Relaxed structures from a DFT study of SiMe3Cl adsorbed on bare TiN(100)

They can include metastable forms and reference structures, such as a clean host or a free molecule. Learned potentials proposed many of the starting structures, and made any amorphous part.

A slab (C3ClH9N52SiTi52), relaxed in r2SCAN+rVV10 with the first 52 atoms held:
118
Lattice="10.77 0 0 0 10.77 0 0 0 27" pbc="T T F"
N 0 0 5
Ti 2.071 0.414 5
N 4.142 0.828 5
Ti 6.213 1.243 5
N 8.285 1.657 5
Ti 10.356 2.071 5
N 1.657 2.485 5
Ti 3.728 2.9 5
N 5.799 3.314 5
Ti 7.87 3.728 5
N 9.941 4.142 5
Ti 1.243 4.557 5
N 3.314 4.971 5
Ti 5.385 5.385 5
N 7.456 5.799 5
Ti 9.527 6.213 5
N 0.828 6.628 5
Ti 2.9 7.042 5
N 4.971 7.456 5
Ti 7.042 7.87 5
N 9.113 8.285 5
Ti 0.414 8.699 5
N 2.485 9.113 5
Ti 4.557 9.527 5
N 6.628 9.941 5
Ti 8.699 10.356 5
Ti 0 0 7.112
N 2.071 0.414 7.112
Ti 4.142 0.828 7.112
N 6.213 1.243 7.112
Ti 8.285 1.657 7.112
N 10.356 2.071 7.112
Ti 1.657 2.485 7.112
N 3.728 2.9 7.112
Ti 5.799 3.314 7.112
N 7.87 3.728 7.112
Ti 9.941 4.142 7.112
N 1.243 4.557 7.112
Ti 3.314 4.971 7.112
N 5.385 5.385 7.112
Ti 7.456 5.799 7.112
N 9.527 6.213 7.112
Ti 0.828 6.628 7.112
N 2.9 7.042 7.112
Ti 4.971 7.456 7.112
N 7.042 7.87 7.112
Ti 9.113 8.285 7.112
N 0.414 8.699 7.112
Ti 2.485 9.113 7.112
N 4.557 9.527 7.112
Ti 6.628 9.941 7.112
N 8.699 10.356 7.112
N -0.001 0 9.242
Ti 2.059 0.413 9.227
N 4.141 0.828 9.24
Ti 6.22 1.244 9.224
N 8.286 1.657 9.235
Ti 10.353 2.061 9.232
N 1.656 2.484 9.24
Ti 3.728 2.899 9.22
N 5.8 3.314 9.238
Ti 7.872 3.724 9.225
N 9.942 4.141 9.239
Ti 1.243 4.554 9.219
N 3.313 4.97 9.238
Ti 5.385 5.385 9.221
N 7.457 5.799 9.239
Ti 9.528 6.215 9.218
N 0.828 6.629 9.239
Ti 2.899 7.041 9.22
N 4.971 7.457 9.238
Ti 7.042 7.872 9.221
N 9.113 8.286 9.238
Ti 0.412 8.709 9.226
N 2.484 9.113 9.239
Ti 4.554 9.527 9.219
N 6.629 9.943 9.236
Ti 8.709 10.362 9.236
Ti 4.141 0.828 11.228
Ti 8.284 1.662 11.239
Ti 1.657 2.487 11.231
Ti 5.796 3.316 11.228
Ti 9.944 4.148 11.226
Ti 3.312 4.971 11.229
Ti 7.457 5.799 11.229
Ti 0.829 6.628 11.227
Ti 4.971 7.455 11.229
Ti 9.115 8.28 11.227
Ti 2.488 9.111 11.228
Ti 6.623 9.938 11.222
Ti 0.001 10.768 11.278
N 2.08 0.415 11.372
N 6.208 1.242 11.383
N 10.356 2.081 11.377
N 3.728 2.9 11.384
N 7.869 3.733 11.382
N 1.244 4.558 11.384
N 5.385 5.385 11.384
N 9.528 6.214 11.385
N 2.9 7.041 11.383
N 7.041 7.87 11.386
N 0.417 8.689 11.367
N 4.556 9.526 11.384
N 8.692 10.352 11.385
H 7.502 1.204 13.588
H 8.925 2.258 13.842
H 8.039 9.072 13.859
Cl 0.245 10.73 14.07
C 8.239 1.553 14.322
C 8.287 9.277 14.904
Si 9.172 0.129 15.077
H 7.682 2.109 15.081
H 8.892 8.45 15.281
H 7.35 9.296 15.468
C 9.633 0.479 16.843
H 10.186 1.417 16.926
H 10.254 10.452 17.256
H 8.733 0.561 17.459

A slab (C3ClH9N52SiTi52), relaxed in r2SCAN+rVV10 with the first 52 atoms held:
118
Lattice="10.77 0 0 0 10.77 0 0 0 27" pbc="T T F"
N 0 0 5
Ti 2.071 0.414 5
N 4.142 0.828 5
Ti 6.213 1.243 5
N 8.285 1.657 5
Ti 10.356 2.071 5
N 1.657 2.485 5
Ti 3.728 2.9 5
N 5.799 3.314 5
Ti 7.87 3.728 5
N 9.941 4.142 5
Ti 1.243 4.557 5
N 3.314 4.971 5
Ti 5.385 5.385 5
N 7.456 5.799 5
Ti 9.527 6.213 5
N 0.828 6.628 5
Ti 2.9 7.042 5
N 4.971 7.456 5
Ti 7.042 7.87 5
N 9.113 8.285 5
Ti 0.414 8.699 5
N 2.485 9.113 5
Ti 4.557 9.527 5
N 6.628 9.941 5
Ti 8.699 10.356 5
Ti 0 0 7.112
N 2.071 0.414 7.112
Ti 4.142 0.828 7.112
N 6.213 1.243 7.112
Ti 8.285 1.657 7.112
N 10.356 2.071 7.112
Ti 1.657 2.485 7.112
N 3.728 2.9 7.112
Ti 5.799 3.314 7.112
N 7.87 3.728 7.112
Ti 9.941 4.142 7.112
N 1.243 4.557 7.112
Ti 3.314 4.971 7.112
N 5.385 5.385 7.112
Ti 7.456 5.799 7.112
N 9.527 6.213 7.112
Ti 0.828 6.628 7.112
N 2.9 7.042 7.112
Ti 4.971 7.456 7.112
N 7.042 7.87 7.112
Ti 9.113 8.285 7.112
N 0.414 8.699 7.112
Ti 2.485 9.113 7.112
N 4.557 9.527 7.112
Ti 6.628 9.941 7.112
N 8.699 10.356 7.112
N 0 0 9.238
Ti 2.072 0.41 9.225
N 4.143 0.827 9.238
Ti 6.214 1.24 9.219
N 8.284 1.656 9.238
Ti 10.356 2.071 9.221
N 1.658 2.485 9.239
Ti 3.728 2.901 9.218
N 5.799 3.315 9.239
Ti 7.87 3.727 9.22
N 9.941 4.143 9.238
Ti 1.243 4.558 9.221
N 3.314 4.973 9.238
Ti 5.383 5.395 9.225
N 7.455 5.8 9.239
Ti 9.525 6.213 9.219
N 0.83 6.629 9.236
Ti 2.909 7.048 9.236
N 4.97 7.456 9.242
Ti 7.03 7.869 9.227
N 9.112 8.284 9.24
Ti 0.421 8.7 9.224
N 2.487 9.113 9.235
Ti 4.554 9.517 9.232
N 6.627 9.94 9.24
Ti 8.699 10.355 9.22
Ti 10.767 0.002 11.228
Ti 4.145 0.834 11.226
Ti 8.283 1.657 11.229
Ti 1.658 2.485 11.229
Ti 5.8 3.314 11.227
Ti 9.941 4.141 11.229
Ti 3.316 4.966 11.227
Ti 7.459 5.797 11.228
Ti 0.824 6.624 11.222
Ti 9.111 8.284 11.228
Ti 2.485 9.118 11.24
Ti 6.628 9.943 11.231
Ti 4.972 7.453 11.278
N 2.07 0.419 11.382
N 6.214 1.244 11.384
N 10.355 2.071 11.384
N 3.729 2.9 11.385
N 7.871 3.727 11.383
N 1.241 4.556 11.386
N 5.388 5.375 11.367
N 9.527 6.212 11.384
N 2.893 7.038 11.386
N 7.051 7.871 11.372
N 0.409 8.698 11.383
N 4.557 9.537 11.377
N 8.699 10.356 11.384
H 1.706 8.682 13.583
H 3.149 9.716 13.807
H 2.224 5.776 13.878
Cl 5.211 7.401 14.074
C 2.454 9.032 14.305
C 2.462 5.995 14.923
Si 3.369 7.606 15.077
H 1.913 9.612 15.056
H 3.048 5.165 15.322
H 1.518 6.039 15.474
C 3.833 7.974 16.839
H 4.398 8.906 16.908
H 4.443 7.176 17.265
H 2.934 8.078 17.452

A slab (C3ClH9N52SiTi52), relaxed in r2SCAN+rVV10 with the first 52 atoms held:
118
Lattice="10.77 0 0 0 10.77 0 0 0 27" pbc="T T F"
N 0 0 5
Ti 2.071 0.414 5
N 4.142 0.828 5
Ti 6.213 1.243 5
N 8.285 1.657 5
Ti 10.356 2.071 5
N 1.657 2.485 5
Ti 3.728 2.9 5
N 5.799 3.314 5
Ti 7.87 3.728 5
N 9.941 4.142 5
Ti 1.243 4.557 5
N 3.314 4.971 5
Ti 5.385 5.385 5
N 7.456 5.799 5
Ti 9.527 6.213 5
N 0.828 6.628 5
Ti 2.9 7.042 5
N 4.971 7.456 5
Ti 7.042 7.87 5
N 9.113 8.285 5
Ti 0.414 8.699 5
N 2.485 9.113 5
Ti 4.557 9.527 5
N 6.628 9.941 5
Ti 8.699 10.356 5
Ti 0 0 7.112
N 2.071 0.414 7.112
Ti 4.142 0.828 7.112
N 6.213 1.243 7.112
Ti 8.285 1.657 7.112
N 10.356 2.071 7.112
Ti 1.657 2.485 7.112
N 3.728 2.9 7.112
Ti 5.799 3.314 7.112
N 7.87 3.728 7.112
Ti 9.941 4.142 7.112
N 1.243 4.557 7.112
Ti 3.314 4.971 7.112
N 5.385 5.385 7.112
Ti 7.456 5.799 7.112
N 9.527 6.213 7.112
Ti 0.828 6.628 7.112
N 2.9 7.042 7.112
Ti 4.971 7.456 7.112
N 7.042 7.87 7.112
Ti 9.113 8.285 7.112
N 0.414 8.699 7.112
Ti 2.485 9.113 7.112
N 4.557 9.527 7.112
Ti 6.628 9.941 7.112
N 8.699 10.356 7.112
Ti 2.072 0.414 9.22
N 4.143 0.828 9.238
Ti 6.215 1.238 9.226
N 8.285 1.655 9.236
Ti 10.356 2.069 9.22
N 1.656 2.485 9.238
Ti 3.728 2.9 9.221
N 5.8 3.314 9.239
Ti 7.871 3.73 9.219
N 9.941 4.144 9.239
Ti 1.242 4.556 9.22
N 3.314 4.971 9.238
Ti 5.385 5.386 9.22
N 7.456 5.801 9.24
Ti 9.525 6.224 9.228
N 0.827 6.628 9.239
Ti 2.897 7.042 9.218
N 4.972 7.457 9.239
Ti 7.051 7.876 9.232
N 9.113 8.284 9.242
Ti 0.403 8.697 9.225
N 2.484 9.113 9.24
Ti 4.563 9.528 9.223
N 6.629 9.941 9.235
Ti 8.697 10.345 9.236
N -0.001 10.768 9.238
Ti 0.005 -0.001 11.227
Ti 4.138 0.829 11.228
Ti 8.287 1.663 11.222
Ti 1.655 2.486 11.229
Ti 5.799 3.316 11.229
Ti 9.941 4.143 11.228
Ti 3.314 4.97 11.229
Ti 7.455 5.798 11.231
Ti 0.832 6.627 11.228
Ti 4.967 7.452 11.226
Ti 2.487 9.112 11.228
Ti 6.623 9.941 11.239
Ti 9.115 8.284 11.278
N 2.072 0.415 11.385
N 6.212 1.248 11.383
N 10.356 2.072 11.386
N 3.727 2.9 11.384
N 7.87 3.729 11.385
N 1.243 4.556 11.383
N 5.383 5.384 11.384
N 9.531 6.205 11.372
N 2.9 7.041 11.383
N 7.034 7.866 11.377
N 0.424 8.7 11.367
N 4.553 9.527 11.382
N 8.699 10.364 11.385
H 6.742 0.066 13.588
H 9.629 0.691 13.848
H 6.317 9.118 13.852
Cl 9.245 8.076 14.072
C 6.706 10.025 14.326
C 9.537 0.387 14.895
Si 8.383 9.715 15.075
H 5.982 10.329 15.087
H 10.534 0.151 15.273
H 9.158 1.248 15.455
C 8.244 9.16 16.844
H 7.595 8.286 16.929
H 9.22 8.899 17.255
H 7.819 9.957 17.459

A slab (C3ClH9N52SiTi52), relaxed in r2SCAN+rVV10 with the first 52 atoms held:
118
Lattice="10.77 0 0 0 10.77 0 0 0 27" pbc="T T F"
N 0 0 5
Ti 2.071 0.414 5
N 4.142 0.828 5
Ti 6.213 1.243 5
N 8.285 1.657 5
Ti 10.356 2.071 5
N 1.657 2.485 5
Ti 3.728 2.9 5
N 5.799 3.314 5
Ti 7.87 3.728 5
N 9.941 4.142 5
Ti 1.243 4.557 5
N 3.314 4.971 5
Ti 5.385 5.385 5
N 7.456 5.799 5
Ti 9.527 6.213 5
N 0.828 6.628 5
Ti 2.9 7.042 5
N 4.971 7.456 5
Ti 7.042 7.87 5
N 9.113 8.285 5
Ti 0.414 8.699 5
N 2.485 9.113 5
Ti 4.557 9.527 5
N 6.628 9.941 5
Ti 8.699 10.356 5
Ti 0 0 7.112
N 2.071 0.414 7.112
Ti 4.142 0.828 7.112
N 6.213 1.243 7.112
Ti 8.285 1.657 7.112
N 10.356 2.071 7.112
Ti 1.657 2.485 7.112
N 3.728 2.9 7.112
Ti 5.799 3.314 7.112
N 7.87 3.728 7.112
Ti 9.941 4.142 7.112
N 1.243 4.557 7.112
Ti 3.314 4.971 7.112
N 5.385 5.385 7.112
Ti 7.456 5.799 7.112
N 9.527 6.213 7.112
Ti 0.828 6.628 7.112
N 2.9 7.042 7.112
Ti 4.971 7.456 7.112
N 7.042 7.87 7.112
Ti 9.113 8.285 7.112
N 0.414 8.699 7.112
Ti 2.485 9.113 7.112
N 4.557 9.527 7.112
Ti 6.628 9.941 7.112
N 8.699 10.356 7.112
N 0 0 9.242
Ti 2.062 0.412 9.227
N 4.14 0.828 9.24
Ti 6.215 1.242 9.221
N 8.286 1.657 9.233
Ti 10.358 2.062 9.228
N 1.657 2.484 9.239
Ti 3.728 2.899 9.221
N 5.799 3.314 9.239
Ti 7.871 3.729 9.223
N 9.943 4.141 9.237
Ti 1.243 4.555 9.22
N 3.314 4.971 9.239
Ti 5.385 5.385 9.221
N 7.457 5.8 9.239
Ti 9.528 6.216 9.22
N 0.828 6.63 9.24
Ti 2.899 7.042 9.221
N 4.971 7.457 9.239
Ti 7.042 7.871 9.222
N 9.113 8.286 9.24
Ti 0.413 8.708 9.227
N 2.484 9.113 9.24
Ti 4.555 9.527 9.22
N 6.629 9.941 9.237
Ti 8.708 10.357 9.227
Ti 4.143 0.828 11.229
Ti 8.283 1.658 11.218
Ti 1.658 2.485 11.23
Ti 5.798 3.314 11.23
Ti 9.945 4.145 11.226
Ti 3.313 4.971 11.23
Ti 7.457 5.799 11.23
Ti 0.829 6.628 11.229
Ti 4.971 7.456 11.23
Ti 9.114 8.284 11.231
Ti 2.487 9.112 11.23
Ti 6.626 9.939 11.226
Ti 10.766 0.003 11.276
N 2.079 0.416 11.372
N 6.214 1.243 11.387
N 10.354 2.078 11.372
N 3.729 2.9 11.384
N 7.87 3.729 11.387
N 1.243 4.557 11.386
N 5.385 5.385 11.385
N 9.528 6.214 11.385
N 2.9 7.041 11.384
N 7.041 7.87 11.386
N 0.416 8.692 11.373
N 4.557 9.527 11.384
N 8.691 10.355 11.374
H 7.449 0.491 13.813
H 9.111 2.957 13.78
Cl 0.131 10.698 14.099
C 7.781 0.228 14.822
C 9.532 2.765 14.771
H 10.562 3.127 14.779
H 7.799 9.909 14.897
Si 9.441 0.963 15.213
H 7.034 0.608 15.525
H 8.957 3.352 15.494
C 9.921 0.669 16.985
H 0.152 1.053 17.189
H 9.911 10.375 17.225
H 9.221 1.175 17.654

A slab (C3ClH9N52SiTi52), relaxed in r2SCAN+rVV10 with the first 52 atoms held:
118
Lattice="10.77 0 0 0 10.77 0 0 0 27" pbc="T T F"
N 0 0 5
Ti 2.071 0.414 5
N 4.142 0.828 5
Ti 6.213 1.243 5
N 8.285 1.657 5
Ti 10.356 2.071 5
N 1.657 2.485 5
Ti 3.728 2.9 5
N 5.799 3.314 5
Ti 7.87 3.728 5
N 9.941 4.142 5
Ti 1.243 4.557 5
N 3.314 4.971 5
Ti 5.385 5.385 5
N 7.456 5.799 5
Ti 9.527 6.213 5
N 0.828 6.628 5
Ti 2.9 7.042 5
N 4.971 7.456 5
Ti 7.042 7.87 5
N 9.113 8.285 5
Ti 0.414 8.699 5
N 2.485 9.113 5
Ti 4.557 9.527 5
N 6.628 9.941 5
Ti 8.699 10.356 5
Ti 0 0 7.112
N 2.071 0.414 7.112
Ti 4.142 0.828 7.112
N 6.213 1.243 7.112
Ti 8.285 1.657 7.112
N 10.356 2.071 7.112
Ti 1.657 2.485 7.112
N 3.728 2.9 7.112
Ti 5.799 3.314 7.112
N 7.87 3.728 7.112
Ti 9.941 4.142 7.112
N 1.243 4.557 7.112
Ti 3.314 4.971 7.112
N 5.385 5.385 7.112
Ti 7.456 5.799 7.112
N 9.527 6.213 7.112
Ti 0.828 6.628 7.112
N 2.9 7.042 7.112
Ti 4.971 7.456 7.112
N 7.042 7.87 7.112
Ti 9.113 8.285 7.112
N 0.414 8.699 7.112
Ti 2.485 9.113 7.112
N 4.557 9.527 7.112
Ti 6.628 9.941 7.112
N 8.699 10.356 7.112
N 0.004 0.006 9.249
N 4.138 0.825 9.249
Ti 6.196 1.244 9.228
N 8.284 1.658 9.236
Ti 10.384 2.066 9.23
Ti 3.707 2.88 9.228
N 5.794 3.312 9.234
Ti 7.874 3.736 9.211
N 9.942 4.139 9.234
Ti 1.244 4.528 9.205
N 3.315 4.969 9.235
Ti 5.395 5.38 9.212
N 7.457 5.798 9.23
Ti 9.517 6.215 9.209
N 0.828 6.625 9.226
Ti 2.902 7.053 9.216
N 4.971 7.457 9.229
Ti 7.042 7.862 9.21
N 9.117 8.288 9.233
Ti 0.424 8.721 9.228
N 2.483 9.116 9.232
Ti 4.537 9.534 9.232
N 6.629 9.942 9.236
Ti 8.715 10.359 9.228
Ti 2.07 0.421 9.289
N 1.66 2.479 9.272
Ti 8.257 1.668 11.222
Ti 5.801 3.333 11.221
Ti 9.926 4.14 11.227
Ti 3.322 4.991 11.225
Ti 7.46 5.798 11.225
Ti 0.814 6.603 11.204
Ti 4.992 7.45 11.214
Ti 9.117 8.271 11.221
Ti 6.649 9.932 11.223
Ti 10.676 0.006 11.261
Ti 4.232 0.849 11.26
N 10.337 2.08 11.346
N 3.741 2.912 11.345
N 1.23 4.596 11.29
Ti 2.498 8.996 11.253
N 6.218 1.249 11.39
Ti 1.64 2.621 11.396
N 7.867 3.736 11.374
N 5.395 5.386 11.371
N 9.521 6.214 11.371
N 2.907 7.021 11.361
N 7.046 7.864 11.375
N 0.403 8.688 11.36
N 4.573 9.517 11.362
N 8.692 10.354 11.39
N 2.079 0.379 11.641
Si 2.146 0.031 13.38
H 10.581 0.964 13.712
H 3.941 1.788 13.71
H 1.758 8.217 13.656
H 3.506 8.578 13.669
Cl 1.54 3.086 13.808
C 2.511 8.976 13.87
H 4.519 0.129 14.101
C 0.431 0.174 14.143
C 3.671 0.822 14.147
H 10.684 9.98 14.094
H 2.472 9.123 14.957
H 0.529 0.437 15.2
H 3.479 1.034 15.202

A slab (C3ClH9N52SiTi52), relaxed in r2SCAN+rVV10 with the first 52 atoms held:
118
Lattice="10.77 0 0 0 10.77 0 0 0 27" pbc="T T F"
N 0 0 5
Ti 2.071 0.414 5
N 4.142 0.828 5
Ti 6.213 1.243 5
N 8.285 1.657 5
Ti 10.356 2.071 5
N 1.657 2.485 5
Ti 3.728 2.9 5
N 5.799 3.314 5
Ti 7.87 3.728 5
N 9.941 4.142 5
Ti 1.243 4.557 5
N 3.314 4.971 5
Ti 5.385 5.385 5
N 7.456 5.799 5
Ti 9.527 6.213 5
N 0.828 6.628 5
Ti 2.9 7.042 5
N 4.971 7.456 5
Ti 7.042 7.87 5
N 9.113 8.285 5
Ti 0.414 8.699 5
N 2.485 9.113 5
Ti 4.557 9.527 5
N 6.628 9.941 5
Ti 8.699 10.356 5
Ti 0 0 7.112
N 2.071 0.414 7.112
Ti 4.142 0.828 7.112
N 6.213 1.243 7.112
Ti 8.285 1.657 7.112
N 10.356 2.071 7.112
Ti 1.657 2.485 7.112
N 3.728 2.9 7.112
Ti 5.799 3.314 7.112
N 7.87 3.728 7.112
Ti 9.941 4.142 7.112
N 1.243 4.557 7.112
Ti 3.314 4.971 7.112
N 5.385 5.385 7.112
Ti 7.456 5.799 7.112
N 9.527 6.213 7.112
Ti 0.828 6.628 7.112
N 2.9 7.042 7.112
Ti 4.971 7.456 7.112
N 7.042 7.87 7.112
Ti 9.113 8.285 7.112
N 0.414 8.699 7.112
Ti 2.485 9.113 7.112
N 4.557 9.527 7.112
Ti 6.628 9.941 7.112
N 8.699 10.356 7.112
Ti 2.07 0.397 9.23
N 4.141 0.83 9.232
Ti 6.213 1.256 9.21
N 8.283 1.66 9.232
Ti 10.351 2.063 9.222
N 1.656 2.488 9.235
Ti 3.736 2.901 9.213
N 5.8 3.317 9.235
Ti 7.858 3.752 9.213
N 9.939 4.14 9.237
Ti 1.238 4.573 9.224
N 3.318 4.974 9.234
Ti 5.407 5.381 9.212
Ti 9.514 6.219 9.229
N 0.822 6.627 9.235
Ti 2.889 7.05 9.239
N 4.973 7.455 9.238
Ti 7.053 7.846 9.218
N 9.114 8.284 9.238
N 2.486 9.109 9.236
Ti 4.543 9.528 9.228
N 6.625 9.939 9.234
Ti 8.708 10.348 9.22
N 0.002 10.767 9.237
N 7.458 5.801 9.264
Ti 0.422 8.691 9.257
Ti 10.75 0.091 11.228
Ti 4.143 0.851 11.222
Ti 8.269 1.65 11.218
Ti 1.664 2.504 11.222
Ti 5.804 3.322 11.232
Ti 9.925 4.121 11.227
Ti 3.328 4.97 11.218
Ti 5 7.439 11.229
Ti 9.014 8.277 11.23
Ti 6.607 9.957 11.218
N 7.868 3.713 11.337
N 5.376 5.375 11.336
N 9.533 6.213 11.327
Ti 0.845 6.524 11.251
N 7.035 7.885 11.343
Ti 2.586 9.127 11.253
N 2.071 0.423 11.372
N 6.211 1.251 11.374
N 10.349 2.07 11.387
N 3.733 2.902 11.374
N 1.247 4.541 11.377
Ti 7.465 5.784 11.431
N 2.911 7.035 11.381
N 4.567 9.536 11.382
N 8.693 10.36 11.365
N 0.409 8.7 11.637
Si 0.556 8.537 13.385
H 1.194 6.009 13.495
H 3.097 9.013 13.563
Cl 7.49 5.834 13.823
H 10.284 6.341 13.987
C 0.53 6.744 13.973
H 8.94 8.892 14.049
C 2.15 9.315 14.034
H 2.109 10.406 14.031
H 9.81 10.429 14.072
C 9.903 9.36 14.282
H 0.89 6.78 15.007
H 2.254 8.983 15.072
H 10.056 9.241 15.359

A slab (C3ClH9N52SiTi52), relaxed in rev-vdW-DF2 with the first 52 atoms held:
118
Lattice="10.7851 0 0 0 10.7851 0 0 0 27.0378" pbc="T T F"
N 0 0 5.007
Ti 2.074 0.415 5.007
N 4.148 0.829 5.007
Ti 6.222 1.245 5.007
N 8.297 1.659 5.007
Ti 10.37 2.074 5.007
N 1.659 2.489 5.007
Ti 3.733 2.904 5.007
N 5.807 3.319 5.007
Ti 7.881 3.733 5.007
N 9.955 4.148 5.007
Ti 1.245 4.563 5.007
N 3.319 4.978 5.007
Ti 5.393 5.393 5.007
N 7.466 5.807 5.007
Ti 9.54 6.222 5.007
N 0.829 6.637 5.007
Ti 2.904 7.052 5.007
N 4.978 7.466 5.007
Ti 7.052 7.881 5.007
N 9.126 8.297 5.007
Ti 0.415 8.711 5.007
N 2.489 9.126 5.007
Ti 4.563 9.54 5.007
N 6.637 9.955 5.007
Ti 8.711 10.37 5.007
Ti 0 0 7.122
N 2.074 0.415 7.122
Ti 4.148 0.829 7.122
N 6.222 1.245 7.122
Ti 8.297 1.659 7.122
N 10.37 2.074 7.122
Ti 1.659 2.489 7.122
N 3.733 2.904 7.122
Ti 5.807 3.319 7.122
N 7.881 3.733 7.122
Ti 9.955 4.148 7.122
N 1.245 4.563 7.122
Ti 3.319 4.978 7.122
N 5.393 5.393 7.122
Ti 7.466 5.807 7.122
N 9.54 6.222 7.122
Ti 0.829 6.637 7.122
N 2.904 7.052 7.122
Ti 4.978 7.466 7.122
N 7.052 7.881 7.122
Ti 9.126 8.297 7.122
N 0.415 8.711 7.122
Ti 2.489 9.126 7.122
N 4.563 9.54 7.122
Ti 6.637 9.955 7.122
N 8.711 10.37 7.122
Ti 2.063 0.413 9.236
Ti 6.227 1.245 9.232
N 8.298 1.66 9.247
Ti 10.37 2.064 9.239
Ti 3.734 2.903 9.23
Ti 7.882 3.731 9.233
Ti 1.245 4.561 9.228
Ti 5.393 5.393 9.23
Ti 9.541 6.224 9.228
Ti 2.903 7.051 9.23
Ti 7.052 7.882 9.231
Ti 0.413 8.72 9.235
Ti 4.561 9.541 9.228
N 6.639 9.956 9.25
Ti 8.721 10.375 9.243
N 0 0 9.254
N 4.146 0.829 9.254
N 1.659 2.488 9.253
N 5.807 3.318 9.252
N 9.956 4.146 9.252
N 3.318 4.977 9.252
N 7.467 5.807 9.253
N 0.829 6.638 9.252
N 4.978 7.467 9.252
N 9.126 8.297 9.251
N 2.488 9.126 9.252
Ti 4.147 0.829 11.244
Ti 8.296 1.664 11.246
Ti 1.66 2.491 11.245
Ti 5.805 3.32 11.243
Ti 9.958 4.152 11.242
Ti 3.317 4.978 11.244
Ti 7.467 5.807 11.245
Ti 0.83 6.637 11.243
Ti 4.978 7.466 11.244
Ti 9.127 8.292 11.241
Ti 2.491 9.124 11.243
Ti 6.633 9.953 11.237
Ti 0 10.784 11.289
N 2.082 0.416 11.386
N 6.219 1.244 11.398
N 10.369 2.083 11.39
N 3.734 2.904 11.398
N 7.88 3.736 11.398
N 1.245 4.564 11.398
N 5.392 5.392 11.398
N 9.541 6.223 11.399
N 2.904 7.051 11.397
N 7.051 7.881 11.401
N 0.417 8.703 11.384
N 4.563 9.54 11.398
N 8.704 10.367 11.4
H 7.575 1.168 13.661
H 8.098 9.039 13.939
Cl 0.268 0.001 14.094
H 8.857 2.328 14.156
C 8.216 1.5 14.497
C 8.387 9.217 14.987
Si 9.231 0.085 15.179
H 7.539 1.898 15.271
H 9.04 8.393 15.312
H 7.468 9.186 15.595
C 9.753 0.405 16.944
H 10.283 1.365 17.031
H 10.419 10.397 17.312
H 8.87 0.442 17.601

A slab (C3ClH9N52SiTi52), relaxed in vdW-DF2 with the first 52 atoms held:
118
Lattice="11.0371 0 0 0 11.0371 0 0 0 27.6696" pbc="T T F"
N 0 0 5.124
Ti 2.122 0.424 5.124
N 4.245 0.849 5.124
Ti 6.367 1.274 5.124
N 8.491 1.698 5.124
Ti 10.613 2.122 5.124
N 1.698 2.547 5.124
Ti 3.821 2.972 5.124
N 5.943 3.396 5.124
Ti 8.065 3.821 5.124
N 10.188 4.245 5.124
Ti 1.274 4.67 5.124
N 3.396 5.094 5.124
Ti 5.519 5.519 5.124
N 7.641 5.943 5.124
Ti 9.763 6.367 5.124
N 0.849 6.792 5.124
Ti 2.972 7.217 5.124
N 5.094 7.641 5.124
Ti 7.217 8.065 5.124
N 9.339 8.491 5.124
Ti 0.424 8.915 5.124
N 2.547 9.339 5.124
Ti 4.67 9.763 5.124
N 6.792 10.188 5.124
Ti 8.915 10.613 5.124
Ti 0 0 7.288
N 2.122 0.424 7.288
Ti 4.245 0.849 7.288
N 6.367 1.274 7.288
Ti 8.491 1.698 7.288
N 10.613 2.122 7.288
Ti 1.698 2.547 7.288
N 3.821 2.972 7.288
Ti 5.943 3.396 7.288
N 8.065 3.821 7.288
Ti 10.188 4.245 7.288
N 1.274 4.67 7.288
Ti 3.396 5.094 7.288
N 5.519 5.519 7.288
Ti 7.641 5.943 7.288
N 9.763 6.367 7.288
Ti 0.849 6.792 7.288
N 2.972 7.217 7.288
Ti 5.094 7.641 7.288
N 7.217 8.065 7.288
Ti 9.339 8.491 7.288
N 0.424 8.915 7.288
Ti 2.547 9.339 7.288
N 4.67 9.763 7.288
Ti 6.792 10.188 7.288
N 8.915 10.613 7.288
Ti 6.37 1.274 9.447
Ti 3.821 2.971 9.448
Ti 8.066 3.822 9.448
Ti 1.274 4.667 9.446
Ti 5.518 5.519 9.448
Ti 9.764 6.37 9.447
Ti 2.971 7.216 9.448
Ti 7.217 8.066 9.45
Ti 4.666 9.764 9.446
N 0 0 9.48
Ti 2.111 0.423 9.457
N 4.243 0.849 9.481
N 8.491 1.699 9.476
Ti 10.614 2.112 9.456
N 1.698 2.547 9.48
N 5.943 3.396 9.479
N 10.189 4.244 9.481
N 3.395 5.094 9.479
N 7.641 5.943 9.48
N 0.849 6.794 9.48
N 5.094 7.642 9.48
N 9.339 8.491 9.475
Ti 0.422 8.926 9.457
N 2.546 9.339 9.48
N 6.793 10.189 9.477
Ti 8.926 10.614 9.462
Ti 4.244 0.849 11.515
Ti 8.488 1.704 11.509
Ti 1.7 2.551 11.515
Ti 5.94 3.395 11.515
Ti 10.19 4.247 11.515
Ti 3.396 5.095 11.515
Ti 7.641 5.94 11.515
Ti 0.85 6.791 11.514
Ti 5.094 7.641 11.516
Ti 9.339 8.484 11.509
Ti 2.55 9.337 11.516
Ti 6.787 10.189 11.507
Ti 0 0.001 11.557
N 2.13 0.427 11.645
N 10.61 2.131 11.642
N 0.425 8.907 11.645
N 6.367 1.274 11.656
N 3.821 2.972 11.653
N 8.065 3.821 11.655
N 1.274 4.67 11.653
N 5.518 5.518 11.653
N 9.763 6.368 11.655
N 2.972 7.216 11.653
N 7.215 8.066 11.655
N 4.67 9.763 11.654
N 8.907 10.612 11.656
H 8.557 8.861 14.202
H 7.888 0.789 14.327
Cl 0.258 0.085 14.528
H 9.891 8.171 15.149
C 9.041 8.858 15.183
C 8.242 0.841 15.36
H 8.61 1.852 15.548
Si 9.572 10.59 15.693
H 8.314 8.462 15.9
H 7.379 0.667 16.012
C 10.157 10.635 17.481
H 10.966 9.919 17.649
H 10.521 0.59 17.754
H 9.333 10.378 18.154
